Relaxed crystal structures

K4SrCr3O12 (P-3), relaxed in HSE06:
{"group": "P-3", "cell": {"a": 10.303, "c": 7.858}, "sites": [["Sr", "2d", "1/3", "2/3", -0.0284], ["K", "2d", "1/3", "2/3", 0.4675], ["K", "6g", 0.2559, 0.9764, 0.2715], ["Cr", "6g", 0.3973, 0.3677, 0.2296], ["O", "6g", 0.3534, 0.4983, 0.2026], ["O", "6g", 0.5748, 0.4443, 0.2781], ["O", "6g", 0.3736, 0.2725, 0.057], ["O", "6g", 0.2925, 0.2539, 0.3776]]}

K9SrMo5ReO24 (P1), relaxed in HSE06:
{"group": "P1", "cell": {"a": 10.797, "b": 10.772, "c": 7.955, "alpha": 89.94, "beta": 89.88, "gamma": 117.88}, "sites": [["Sr", "1a", 0.3358, 0.709, 1.0188], ["K", "1a", 0.672, 0.3174, -0.0065], ["K", "1a", 0.3103, 0.6485, 0.4987], ["K", "1a", 0.6893, 0.363, 0.5241], ["K", "1a", 0.2718, 0.9761, 0.3018], ["K", "1a", 0.0053, 0.2704, 0.25], ["K", "1a", 0.7301, 0.7534, 0.3251], ["K", "1a", 0.7258, 0.0291, 0.7225], ["K", "1a", 0.97, 0.726, 0.7712], ["K", "1a", 0.2797, 0.2594, 0.6844], ["Re", "1a", 0.3889, 0.3827, 0.1998], ["Mo", "1a", 0.6255, 0.0221, 0.2487], ["Mo", "1a", 0.9708, 0.6173, 0.2537], ["Mo", "1a", 0.6032, 0.626, 0.7645], ["Mo", "1a", 0.3653, 0.9802, 0.7712], ["Mo", "1a", 0.0425, 0.3904, 0.7631], ["O", "1a", 0.3124, 0.4923, 0.2012], ["O", "1a", 0.4916, 0.845, 0.2574], ["O", "1a", 0.156, 0.6843, 0.2495], ["O", "1a", 0.6878, 0.5247, 0.8019], ["O", "1a", 0.4963, 0.1535, 0.7484], ["O", "1a", 0.8618, 0.3296, 0.7458], ["O", "1a", 0.5583, 0.4648, 0.2716], ["O", "1a", 0.5584, 0.1339, 0.316], ["O", "1a", 0.8864, 0.4366, 0.2106], ["O", "1a", 0.4676, 0.5363, 0.62], ["O", "1a", 0.4292, 0.861, 0.7207], ["O", "1a", 0.1331, 0.5708, 0.8221], ["O", "1a", 0.3882, 0.3191, 0.0031], ["O", "1a", 0.6858, 0.0673, 0.0434], ["O", "1a", 0.9226, 0.71, 0.111], ["O", "1a", 0.5339, 0.6585, 0.9515], ["O", "1a", 0.3081, 0.9365, 0.9807], ["O", "1a", 0.076, 0.2881, 0.9082], ["O", "1a", 0.289, 0.2414, 0.3278], ["O", "1a", 0.7669, 0.0411, 0.3749], ["O", "1a", 0.9136, 0.641, 0.4513], ["O", "1a", 0.7283, 0.7842, 0.674], ["O", "1a", 0.2236, 0.9564, 0.6429], ["O", "1a", 0.1084, 0.3717, 0.5681]]}

K9SrMo5TcO24 (P1), relaxed in HSE06:
{"group": "P1", "cell": {"a": 10.777, "b": 10.773, "c": 7.954, "alpha": 89.98, "beta": 89.79, "gamma": 117.87}, "sites": [["Sr", "1a", 0.337, 0.7098, 0.0181], ["K", "1a", 0.6708, 0.3172, 0.9946], ["K", "1a", 0.3107, 0.6492, 0.4989], ["K", "1a", 0.6893, 0.3623, 0.5258], ["K", "1a", 0.2704, 0.9756, 0.3006], ["K", "1a", 0.0065, 0.2697, 0.2494], ["K", "1a", 0.7279, 0.7519, 0.3214], ["K", "1a", 0.7276, 0.0285, 0.7231], ["K", "1a", 0.9705, 0.7253, 0.7709], ["K", "1a", 0.2812, 0.2611, 0.6849], ["Tc", "1a", 0.3869, 0.3805, 0.2019], ["Mo", "1a", 0.6251, 0.0223, 0.2492], ["Mo", "1a", 0.9707, 0.6159, 0.2534], ["Mo", "1a", 0.605, 0.6284, 0.7655], ["Mo", "1a", 0.3647, 0.9805, 0.7704], ["Mo", "1a", 0.043, 0.3906, 0.763], ["O", "1a", 0.3138, 0.4911, 0.2008], ["O", "1a", 0.4912, 0.845, 0.2581], ["O", "1a", 0.1563, 0.6832, 0.2488], ["O", "1a", 0.6878, 0.5253, 0.8038], ["O", "1a", 0.4938, 0.155, 0.7493], ["O", "1a", 0.8618, 0.3297, 0.7468], ["O", "1a", 0.5535, 0.4606, 0.2757], ["O", "1a", 0.5576, 0.1337, 0.3172], ["O", "1a", 0.8863, 0.4353, 0.2097], ["O", "1a", 0.4665, 0.5378, 0.6248], ["O", "1a", 0.4311, 0.8633, 0.7196], ["O", "1a", 0.1339, 0.571, 0.8221], ["O", "1a", 0.3888, 0.3195, 0.0073], ["O", "1a", 0.6847, 0.0674, 0.0435], ["O", "1a", 0.922, 0.7088, 0.1115], ["O", "1a", 0.5396, 0.6659, 0.9525], ["O", "1a", 0.3062, 0.9352, 0.9795], ["O", "1a", 0.077, 0.2881, 0.9071], ["O", "1a", 0.2849, 0.2405, 0.3269], ["O", "1a", 0.767, 0.0414, 0.3746], ["O", "1a", 0.9132, 0.6387, 0.4515], ["O", "1a", 0.7305, 0.7842, 0.6707], ["O", "1a", 0.2229, 0.9553, 0.6414], ["O", "1a", 0.1085, 0.3722, 0.5673]]}

K8Sr2Re3O12(AsO4)3 (P3), relaxed in HSE06:
{"group": "P3", "cell": {"a": 10.737, "c": 7.791}, "sites": [["Sr", "1b", "1/3", "2/3", 0.9427], ["Sr", "1b", "1/3", "2/3", 0.4992], ["K", "1c", "2/3", "1/3", 0.9635], ["K", "1c", "2/3", "1/3", 0.5508], ["K", "3d", 0.2498, 0.9672, 0.2842], ["K", "3d", 0.746, 0.0344, 0.7009], ["As", "3d", 0.603, 0.6419, 0.758], ["O", "3d", 0.6631, 0.5248, 0.7588], ["O", "3d", 0.4278, 0.5605, 0.6881], ["O", "3d", 0.5928, 0.6998, 0.9583], ["O", "3d", 0.7057, 0.7771, 0.6217], ["Re", "3d", 0.4067, 0.3878, 0.2196], ["O", "3d", 0.3557, 0.5166, 0.2412], ["O", "3d", 0.5815, 0.4539, 0.2851], ["O", "3d", 0.3899, 0.3297, 0.0141], ["O", "3d", 0.2921, 0.2411, 0.342]]}

K8Sr2W4ReO20(AsO4) (P1), no spin, relaxed in HSE06:
{"group": "P1", "cell": {"a": 10.779, "b": 10.9, "c": 7.884, "alpha": 89.2, "beta": 88.8, "gamma": 121.08}, "sites": [["Sr", "1a", 0.3478, 0.6377, 1.0259], ["Sr", "1a", 0.6434, 0.3558, -0.0027], ["K", "1a", 0.3294, 0.6739, 0.4964], ["K", "1a", 0.6726, 0.331, 0.5278], ["K", "1a", 0.2473, 0.9927, 0.2503], ["K", "1a", 0.0672, 0.2933, 0.3251], ["K", "1a", 0.7152, 0.7116, 0.2691], ["K", "1a", 0.7438, 0.0153, 0.7838], ["K", "1a", 0.9825, 0.7148, 0.7167], ["K", "1a", 0.2801, 0.2555, 0.7391], ["As", "1a", 0.4084, 0.3708, 0.2471], ["Re", "1a", 0.6478, 0.0297, 0.2621], ["W", "1a", 0.9879, 0.6013, 0.2327], ["W", "1a", 0.6021, 0.6423, 0.7557], ["W", "1a", 0.3661, 0.9717, 0.7683], ["W", "1a", 0.0114, 0.3793, 0.8038], ["O", "1a", 0.3795, 0.5099, 0.2586], ["O", "1a", 0.5265, 0.8486, 0.2526], ["O", "1a", 0.1789, 0.6796, 0.1994], ["O", "1a", 0.6677, 0.5218, 0.7529], ["O", "1a", 0.4924, 0.159, 0.7772], ["O", "1a", 0.8226, 0.3066, 0.8432], ["O", "1a", 0.5853, 0.4302, 0.284], ["O", "1a", 0.5733, 0.1229, 0.1772], ["O", "1a", 0.9104, 0.4291, 0.3293], ["O", "1a", 0.4108, 0.5526, 0.7403], ["O", "1a", 0.4403, 0.8705, 0.852], ["O", "1a", 0.0899, 0.5448, 0.6903], ["O", "1a", 0.39, 0.3106, 0.047], ["O", "1a", 0.8029, 0.0688, 0.1504], ["O", "1a", 0.8968, 0.585, 0.0413], ["O", "1a", 0.6375, 0.7315, 0.9502], ["O", "1a", 0.2077, 0.9328, 0.8844], ["O", "1a", 0.1061, 0.4085, 0.9948], ["O", "1a", 0.2923, 0.2397, 0.3837], ["O", "1a", 0.6897, 0.0773, 0.4684], ["O", "1a", 0.9614, 0.7158, 0.3659], ["O", "1a", 0.688, 0.7748, 0.5931], ["O", "1a", 0.3194, 0.9228, 0.5562], ["O", "1a", 0.0282, 0.252, 0.6837]]}

K8Sr2W4ReO20(AsO4) (P1), relaxed in HSE06:
{"group": "P1", "cell": {"a": 10.684, "b": 10.949, "c": 7.869, "alpha": 89.9, "beta": 89.64, "gamma": 120.12}, "sites": [["Sr", "1a", 0.3438, 0.6517, 0.0496], ["Sr", "1a", 0.6468, 0.3463, 1.0213], ["K", "1a", 0.329, 0.6899, 0.4972], ["K", "1a", 0.6692, 0.3088, 0.5217], ["K", "1a", 0.2596, 0.9953, 0.2576], ["K", "1a", 0.0429, 0.2778, 0.3083], ["K", "1a", 0.7, 0.711, 0.2922], ["K", "1a", 0.7497, 0.0348, 0.7826], ["K", "1a", 0.992, 0.7263, 0.7265], ["K", "1a", 0.2826, 0.2546, 0.7219], ["As", "1a", 0.4087, 0.3839, 0.2365], ["W", "1a", 0.6461, 0.0258, 0.2553], ["W", "1a", 0.9733, 0.6057, 0.2377], ["Re", "1a", 0.5957, 0.6263, 0.7725], ["W", "1a", 0.3666, 0.9712, 0.7822], ["W", "1a", 0.019, 0.3916, 0.7998], ["O", "1a", 0.382, 0.522, 0.2717], ["O", "1a", 0.5192, 0.8413, 0.2511], ["O", "1a", 0.1649, 0.6847, 0.2107], ["O", "1a", 0.6553, 0.5069, 0.756], ["O", "1a", 0.4947, 0.1553, 0.7865], ["O", "1a", 0.8308, 0.3241, 0.8352], ["O", "1a", 0.5783, 0.4279, 0.2989], ["O", "1a", 0.5631, 0.1229, 0.1837], ["O", "1a", 0.895, 0.4289, 0.3074], ["O", "1a", 0.4152, 0.5527, 0.725], ["O", "1a", 0.4429, 0.8643, 0.8426], ["O", "1a", 0.0951, 0.5536, 0.6879], ["O", "1a", 0.4145, 0.3593, 0.0234], ["O", "1a", 0.7968, 0.0615, 0.1271], ["O", "1a", 0.8847, 0.6024, 0.0458], ["O", "1a", 0.6225, 0.6998, 0.9705], ["O", "1a", 0.2184, 0.9362, 0.9142], ["O", "1a", 0.1138, 0.4238, 0.9939], ["O", "1a", 0.281, 0.2413, 0.3411], ["O", "1a", 0.7059, 0.0775, 0.4649], ["O", "1a", 0.9411, 0.7071, 0.3876], ["O", "1a", 0.6959, 0.7626, 0.6334], ["O", "1a", 0.2973, 0.9228, 0.5752], ["O", "1a", 0.0381, 0.2642, 0.6819]]}

Cs9SrW5TcO24 (P1), relaxed in HSE06:
{"group": "P1", "cell": {"a": 11.523, "b": 11.56, "c": 8.697, "alpha": 90.76, "beta": 88.43, "gamma": 118.55}, "sites": [["Sr", "1a", 0.3386, 0.7108, 0.0041], ["Cs", "1a", 0.6786, 0.3358, 0.0173], ["Cs", "1a", 0.315, 0.6583, 0.4896], ["Cs", "1a", 0.6841, 0.3525, 0.533], ["Cs", "1a", 0.2564, 0.9722, 0.2977], ["Cs", "1a", -0.0035, 0.2557, 0.2419], ["Cs", "1a", 0.7293, 0.7445, 0.3313], ["Cs", "1a", 0.7415, 0.038, 0.7434], ["Cs", "1a", 0.976, 0.7201, 0.7736], ["Cs", "1a", 0.287, 0.2621, 0.6839], ["Tc", "1a", 0.38, 0.3836, 0.1905], ["W", "1a", 0.6188, 0.0151, 0.2483], ["W", "1a", 0.9835, 0.6133, 0.25], ["W", "1a", 0.6025, 0.632, 0.7522], ["W", "1a", 0.3718, 0.9741, 0.7818], ["W", "1a", 0.0523, 0.4013, 0.7657], ["O", "1a", 0.3259, 0.4972, 0.1811], ["O", "1a", 0.4893, 0.851, 0.215], ["O", "1a", 0.1541, 0.6656, 0.2046], ["O", "1a", 0.6648, 0.5251, 0.8034], ["O", "1a", 0.5017, 0.1383, 0.7782], ["O", "1a", 0.8861, 0.3696, 0.7584], ["O", "1a", 0.5367, 0.4525, 0.2548], ["O", "1a", 0.5501, 0.115, 0.3163], ["O", "1a", 0.8915, 0.4394, 0.265], ["O", "1a", 0.4984, 0.56, 0.5931], ["O", "1a", 0.4344, 0.8636, 0.7362], ["O", "1a", 0.1579, 0.5679, 0.824], ["O", "1a", 0.3764, 0.3166, 0.0159], ["O", "1a", 0.7102, 0.0849, 0.0773], ["O", "1a", 0.9122, 0.6666, 0.1096], ["O", "1a", 0.5137, 0.6586, 0.9075], ["O", "1a", 0.2999, 0.9223, 0.9686], ["O", "1a", 0.0644, 0.2892, 0.8916], ["O", "1a", 0.2776, 0.2601, 0.3125], ["O", "1a", 0.7307, 0.0135, 0.3833], ["O", "1a", 0.9689, 0.6839, 0.4263], ["O", "1a", 0.7396, 0.7817, 0.6902], ["O", "1a", 0.2496, 0.9587, 0.6513], ["O", "1a", 0.1061, 0.3775, 0.581]]}

K8SrCaW4ReO20(AsO4) (P1), no spin, relaxed in HSE06:
{"group": "P1", "cell": {"a": 10.719, "b": 10.813, "c": 7.857, "alpha": 88.8, "beta": 88.51, "gamma": 121.17}, "sites": [["Ca", "1a", 0.3437, 0.6351, 0.029], ["Sr", "1a", 0.6459, 0.3557, 0.9985], ["K", "1a", 0.3319, 0.6734, 0.4958], ["K", "1a", 0.6698, 0.3319, 0.526], ["K", "1a", 0.2495, 0.9995, 0.2493], ["K", "1a", 0.0687, 0.2993, 0.3253], ["K", "1a", 0.7207, 0.7199, 0.2652], ["K", "1a", 0.7402, 0.0156, 0.7902], ["K", "1a", 0.9827, 0.7187, 0.7038], ["K", "1a", 0.2774, 0.2507, 0.7488], ["As", "1a", 0.4084, 0.3716, 0.2468], ["Re", "1a", 0.6487, 0.0294, 0.2662], ["W", "1a", 0.9925, 0.6028, 0.2208], ["W", "1a", 0.5959, 0.6425, 0.7603], ["W", "1a", 0.3618, 0.9647, 0.7731], ["W", "1a", 0.012, 0.3809, 0.7989], ["O", "1a", 0.3756, 0.5098, 0.241], ["O", "1a", 0.5281, 0.8472, 0.2517], ["O", "1a", 0.1848, 0.6758, 0.1935], ["O", "1a", 0.6606, 0.5199, 0.7544], ["O", "1a", 0.4962, 0.1516, 0.7818], ["O", "1a", 0.8224, 0.3034, 0.8479], ["O", "1a", 0.588, 0.4382, 0.2794], ["O", "1a", 0.5739, 0.1235, 0.1808], ["O", "1a", 0.9042, 0.4269, 0.316], ["O", "1a", 0.4024, 0.5518, 0.7591], ["O", "1a", 0.4254, 0.8537, 0.861], ["O", "1a", 0.0783, 0.5378, 0.6662], ["O", "1a", 0.3852, 0.2944, 0.0559], ["O", "1a", 0.8076, 0.0721, 0.1567], ["O", "1a", 0.9059, 0.5904, 0.0269], ["O", "1a", 0.6421, 0.7382, 0.95], ["O", "1a", 0.2031, 0.9337, 0.8854], ["O", "1a", 0.115, 0.4253, 0.9856], ["O", "1a", 0.2962, 0.2478, 0.3966], ["O", "1a", 0.6856, 0.0734, 0.4745], ["O", "1a", 0.9671, 0.72, 0.3523], ["O", "1a", 0.675, 0.7712, 0.5892], ["O", "1a", 0.3169, 0.9187, 0.5597], ["O", "1a", 0.028, 0.2482, 0.6887]]}

K8SrMgW4ReO20(AsO4) (P1), no spin, relaxed in HSE06:
{"group": "P1", "cell": {"a": 10.713, "b": 10.606, "c": 7.844, "alpha": 86.79, "beta": 87.82, "gamma": 119.5}, "sites": [["Mg", "1a", 0.2992, 0.5974, 0.019], ["Sr", "1a", 0.6446, 0.3509, 0.9998], ["K", "1a", 0.343, 0.6648, 0.4755], ["K", "1a", 0.6418, 0.316, 0.5213], ["K", "1a", 0.2642, 1.0046, 0.2667], ["K", "1a", 0.0674, 0.2983, 0.3273], ["K", "1a", 0.7343, 0.7298, 0.2332], ["K", "1a", 0.7407, 0.0284, 0.8119], ["K", "1a", 0.9703, 0.7196, 0.7085], ["K", "1a", 0.2693, 0.2435, 0.7664], ["As", "1a", 0.4051, 0.3746, 0.2375], ["Re", "1a", 0.6681, 0.0416, 0.2817], ["W", "1a", 0.9914, 0.5976, 0.2251], ["W", "1a", 0.5926, 0.6385, 0.7545], ["W", "1a", 0.3606, 0.9437, 0.78], ["W", "1a", 0.0137, 0.3888, 0.7853], ["O", "1a", 0.3582, 0.5057, 0.2064], ["O", "1a", 0.5539, 0.8628, 0.2562], ["O", "1a", 0.1768, 0.6472, 0.1884], ["O", "1a", 0.6428, 0.501, 0.7468], ["O", "1a", 0.5076, 0.117, 0.8152], ["O", "1a", 0.8266, 0.318, 0.8334], ["O", "1a", 0.5845, 0.4511, 0.2563], ["O", "1a", 0.5872, 0.1415, 0.2199], ["O", "1a", 0.8945, 0.4229, 0.3349], ["O", "1a", 0.405, 0.5592, 0.8141], ["O", "1a", 0.3785, 0.8022, 0.8914], ["O", "1a", 0.087, 0.5507, 0.6505], ["O", "1a", 0.3781, 0.2747, 0.0676], ["O", "1a", 0.8227, 0.0931, 0.1542], ["O", "1a", 0.9053, 0.5887, 0.0335], ["O", "1a", 0.6987, 0.7637, 0.8984], ["O", "1a", 0.1998, 0.939, 0.8502], ["O", "1a", 0.1092, 0.4224, 0.974], ["O", "1a", 0.3078, 0.2642, 0.4111], ["O", "1a", 0.7116, 0.0694, 0.489], ["O", "1a", 0.9807, 0.7292, 0.3458], ["O", "1a", 0.6302, 0.733, 0.5519], ["O", "1a", 0.3585, 0.9239, 0.5576], ["O", "1a", 0.0316, 0.2544, 0.6809]]}

Sr2YbSi3O9 (C2/c), relaxed in r2SCAN:
{"group": "C2/c", "cell": {"a": 12.038, "b": 7.127, "c": 10.815, "beta": 111.2}, "sites": [["Sr", "8f", 0.0852, 0.2402, 0.4964], ["Yb", "4c", 0.25, 0.25, 0], ["Si", "8f", 0.1277, 0.4589, 0.2471], ["Si", "4e", 0, 0.8308, 0.25], ["O", "4e", 0, 0.3691, 0.25], ["O", "8f", 0.1345, 0.4009, 0.1074], ["O", "8f", 0.2251, 0.4158, 0.3895], ["O", "8f", 0.1084, 0.6904, 0.2436], ["O", "8f", 0.0529, 0.9314, 0.3907]]}

Sr2YbSi3O9 (C2/c), relaxed in HSEsol:
{"group": "C2/c", "cell": {"a": 12.015, "b": 7.075, "c": 10.739, "beta": 111.31}, "sites": [["Sr", "8f", 0.0856, 0.2407, 0.4972], ["Yb", "4c", 0.25, 0.25, 0], ["Si", "8f", 0.1271, 0.4583, 0.2469], ["Si", "4e", 0, 0.8316, 0.25], ["O", "4e", 0, 0.3682, 0.25], ["O", "8f", 0.1323, 0.4028, 0.1058], ["O", "8f", 0.2249, 0.4121, 0.3889], ["O", "8f", 0.1085, 0.6905, 0.2452], ["O", "8f", 0.0513, 0.9328, 0.3911]]}

RbK7SrMgW4ReO20(AsO4) (P1), no spin, relaxed in HSE06:
{"group": "P1", "cell": {"a": 10.779, "b": 10.661, "c": 7.876, "alpha": 86.73, "beta": 87.46, "gamma": 119.92}, "sites": [["Mg", "1a", 0.3004, 0.5943, 0.016], ["Sr", "1a", 0.6463, 0.3543, 1.0035], ["K", "1a", 0.3436, 0.6638, 0.4766], ["K", "1a", 0.64, 0.3172, 0.5237], ["K", "1a", 0.2638, 0.0053, 0.2676], ["K", "1a", 0.0674, 0.3021, 0.3247], ["K", "1a", 0.7384, 0.7332, 0.231], ["K", "1a", 0.7326, 0.0277, 0.817], ["K", "1a", 0.9741, 0.7192, 0.7071], ["Rb", "1a", 0.2617, 0.2355, 0.7695], ["As", "1a", 0.406, 0.3759, 0.2386], ["Re", "1a", 0.6666, 0.0424, 0.2857], ["W", "1a", 0.9917, 0.5969, 0.2236], ["W", "1a", 0.598, 0.6415, 0.7531], ["W", "1a", 0.3586, 0.939, 0.7861], ["W", "1a", 0.0109, 0.3865, 0.7834], ["O", "1a", 0.3589, 0.5054, 0.2043], ["O", "1a", 0.5526, 0.8641, 0.2584], ["O", "1a", 0.1741, 0.6392, 0.1845], ["O", "1a", 0.6481, 0.5049, 0.7484], ["O", "1a", 0.5051, 0.114, 0.8156], ["O", "1a", 0.8258, 0.3183, 0.8414], ["O", "1a", 0.5845, 0.4539, 0.2606], ["O", "1a", 0.588, 0.1423, 0.2206], ["O", "1a", 0.8908, 0.4229, 0.3349], ["O", "1a", 0.4105, 0.5614, 0.813], ["O", "1a", 0.3832, 0.8005, 0.8913], ["O", "1a", 0.0848, 0.5485, 0.6484], ["O", "1a", 0.3833, 0.2763, 0.0709], ["O", "1a", 0.8234, 0.0949, 0.1625], ["O", "1a", 0.9056, 0.5889, 0.0341], ["O", "1a", 0.7029, 0.7674, 0.8957], ["O", "1a", 0.1986, 0.9285, 0.8685], ["O", "1a", 0.1129, 0.4181, 0.9649], ["O", "1a", 0.3045, 0.2639, 0.4095], ["O", "1a", 0.7033, 0.0679, 0.494], ["O", "1a", 0.9863, 0.7308, 0.3431], ["O", "1a", 0.6359, 0.7347, 0.55], ["O", "1a", 0.3482, 0.9186, 0.5649], ["O", "1a", 0.0202, 0.2507, 0.6748]]}

K8SrCdW4ReO20(AsO4) (P1), relaxed in HSE06:
{"group": "P1", "cell": {"a": 10.773, "b": 10.698, "c": 7.854, "alpha": 87.67, "beta": 88.3, "gamma": 120.31}, "sites": [["Cd", "1a", 0.3202, 0.6164, 0.0201], ["Sr", "1a", 0.6455, 0.3546, 0.9927], ["K", "1a", 0.3365, 0.6677, 0.4877], ["K", "1a", 0.6591, 0.3248, 0.5195], ["K", "1a", 0.257, 0.999, 0.25], ["K", "1a", 0.067, 0.294, 0.3261], ["K", "1a", 0.7261, 0.7247, 0.2496], ["K", "1a", 0.7401, 0.0179, 0.796], ["K", "1a", 0.9796, 0.7188, 0.7048], ["K", "1a", 0.2769, 0.2496, 0.7519], ["As", "1a", 0.4079, 0.3719, 0.2394], ["Re", "1a", 0.6596, 0.0362, 0.2729], ["W", "1a", 0.9914, 0.601, 0.2215], ["W", "1a", 0.6008, 0.6447, 0.7539], ["W", "1a", 0.3619, 0.9557, 0.7756], ["W", "1a", 0.01, 0.3809, 0.7943], ["O", "1a", 0.3691, 0.5086, 0.2291], ["O", "1a", 0.5421, 0.8549, 0.2619], ["O", "1a", 0.1812, 0.6705, 0.1898], ["O", "1a", 0.6577, 0.5146, 0.7413], ["O", "1a", 0.4985, 0.1398, 0.7896], ["O", "1a", 0.822, 0.3073, 0.8349], ["O", "1a", 0.5862, 0.4425, 0.266], ["O", "1a", 0.5825, 0.1317, 0.1907], ["O", "1a", 0.9052, 0.4269, 0.3276], ["O", "1a", 0.4086, 0.5572, 0.7808], ["O", "1a", 0.4149, 0.8361, 0.8735], ["O", "1a", 0.0853, 0.5442, 0.6664], ["O", "1a", 0.3832, 0.288, 0.0553], ["O", "1a", 0.8151, 0.0785, 0.1565], ["O", "1a", 0.9032, 0.5854, 0.0292], ["O", "1a", 0.6819, 0.7538, 0.9245], ["O", "1a", 0.2022, 0.9316, 0.8757], ["O", "1a", 0.1014, 0.4128, 0.9876], ["O", "1a", 0.3022, 0.2522, 0.3988], ["O", "1a", 0.6992, 0.0792, 0.4796], ["O", "1a", 0.9697, 0.7234, 0.347], ["O", "1a", 0.6602, 0.7616, 0.5685], ["O", "1a", 0.331, 0.9188, 0.559], ["O", "1a", 0.0302, 0.2501, 0.6851]]}

K8SrCaW4ReO20(AsO4) (P1), relaxed in r2SCAN:
{"group": "P1", "cell": {"a": 10.6, "b": 10.752, "c": 7.789, "alpha": 89.06, "beta": 88.81, "gamma": 121.71}, "sites": [["Ca", "1a", 0.3515, 0.6396, 0.0332], ["Sr", "1a", 0.6497, 0.3587, 1.0008], ["K", "1a", 0.338, 0.6803, 0.4988], ["K", "1a", 0.6739, 0.3323, 0.5285], ["K", "1a", 0.249, 0.9992, 0.2493], ["K", "1a", 0.0724, 0.3062, 0.3274], ["K", "1a", 0.723, 0.7256, 0.2664], ["K", "1a", 0.7403, 0.0138, 0.791], ["K", "1a", 0.9828, 0.7202, 0.6969], ["K", "1a", 0.2769, 0.2464, 0.7504], ["As", "1a", 0.4122, 0.3743, 0.2527], ["Re", "1a", 0.6493, 0.0324, 0.2628], ["W", "1a", 0.9934, 0.6022, 0.2154], ["W", "1a", 0.5914, 0.639, 0.7586], ["W", "1a", 0.3604, 0.964, 0.7764], ["W", "1a", 0.0125, 0.3815, 0.7949], ["O", "1a", 0.3796, 0.514, 0.2509], ["O", "1a", 0.5292, 0.8462, 0.2454], ["O", "1a", 0.1902, 0.6785, 0.1989], ["O", "1a", 0.6605, 0.5187, 0.7511], ["O", "1a", 0.4957, 0.1546, 0.7837], ["O", "1a", 0.8192, 0.3003, 0.8434], ["O", "1a", 0.596, 0.4435, 0.283], ["O", "1a", 0.5671, 0.1224, 0.1794], ["O", "1a", 0.8962, 0.4194, 0.2995], ["O", "1a", 0.3941, 0.5442, 0.7564], ["O", "1a", 0.43, 0.8543, 0.8581], ["O", "1a", 0.0753, 0.5352, 0.6534], ["O", "1a", 0.3847, 0.2968, 0.0581], ["O", "1a", 0.8119, 0.0805, 0.1509], ["O", "1a", 0.9122, 0.5967, 0.0153], ["O", "1a", 0.6356, 0.7348, 0.9532], ["O", "1a", 0.2011, 0.93, 0.896], ["O", "1a", 0.1172, 0.432, 0.9857], ["O", "1a", 0.3001, 0.2481, 0.4036], ["O", "1a", 0.6869, 0.0758, 0.4751], ["O", "1a", 0.9643, 0.717, 0.3512], ["O", "1a", 0.6702, 0.7721, 0.5884], ["O", "1a", 0.3077, 0.9158, 0.5614], ["O", "1a", 0.0278, 0.2447, 0.6884]]}

K8SrCdW4ReO20(AsO4) (P1), relaxed in r2SCAN:
{"group": "P1", "cell": {"a": 10.509, "b": 10.744, "c": 7.766, "alpha": 89.65, "beta": 88.47, "gamma": 121.4}, "sites": [["Sr", "1a", 0.3411, 0.639, 0.0257], ["Cd", "1a", 0.6408, 0.3636, 0.9959], ["K", "1a", 0.3308, 0.6771, 0.5013], ["K", "1a", 0.6628, 0.3217, 0.5294], ["K", "1a", 0.2531, 0.9965, 0.2455], ["K", "1a", 0.0647, 0.2908, 0.3537], ["K", "1a", 0.7178, 0.7234, 0.2606], ["K", "1a", 0.7434, 0.0129, 0.7767], ["K", "1a", 0.973, 0.7068, 0.7227], ["K", "1a", 0.2712, 0.2447, 0.7483], ["As", "1a", 0.4198, 0.3768, 0.249], ["Re", "1a", 0.6534, 0.0398, 0.2505], ["W", "1a", 0.9887, 0.6089, 0.2481], ["W", "1a", 0.5948, 0.6342, 0.7559], ["W", "1a", 0.3661, 0.9756, 0.7733], ["W", "1a", 0.0036, 0.384, 0.8355], ["O", "1a", 0.3884, 0.5168, 0.2614], ["O", "1a", 0.5248, 0.8545, 0.2481], ["O", "1a", 0.1855, 0.6982, 0.2042], ["O", "1a", 0.6669, 0.515, 0.7583], ["O", "1a", 0.4927, 0.1664, 0.7913], ["O", "1a", 0.8077, 0.3169, 0.8555], ["O", "1a", 0.605, 0.4401, 0.2726], ["O", "1a", 0.5758, 0.1374, 0.1763], ["O", "1a", 0.9303, 0.4504, 0.3771], ["O", "1a", 0.3969, 0.5387, 0.7449], ["O", "1a", 0.4446, 0.8751, 0.858], ["O", "1a", 0.11, 0.5623, 0.7418], ["O", "1a", 0.397, 0.31, 0.0462], ["O", "1a", 0.8067, 0.0755, 0.1238], ["O", "1a", 0.8866, 0.5688, 0.0544], ["O", "1a", 0.6336, 0.7333, 0.9486], ["O", "1a", 0.1977, 0.9315, 0.885], ["O", "1a", 0.0868, 0.3975, 0.0364], ["O", "1a", 0.3066, 0.2462, 0.3947], ["O", "1a", 0.7119, 0.0916, 0.4577], ["O", "1a", 0.9634, 0.7352, 0.3681], ["O", "1a", 0.6775, 0.7663, 0.5866], ["O", "1a", 0.3291, 0.9322, 0.5532], ["O", "1a", 0.0223, 0.2577, 0.7064]]}
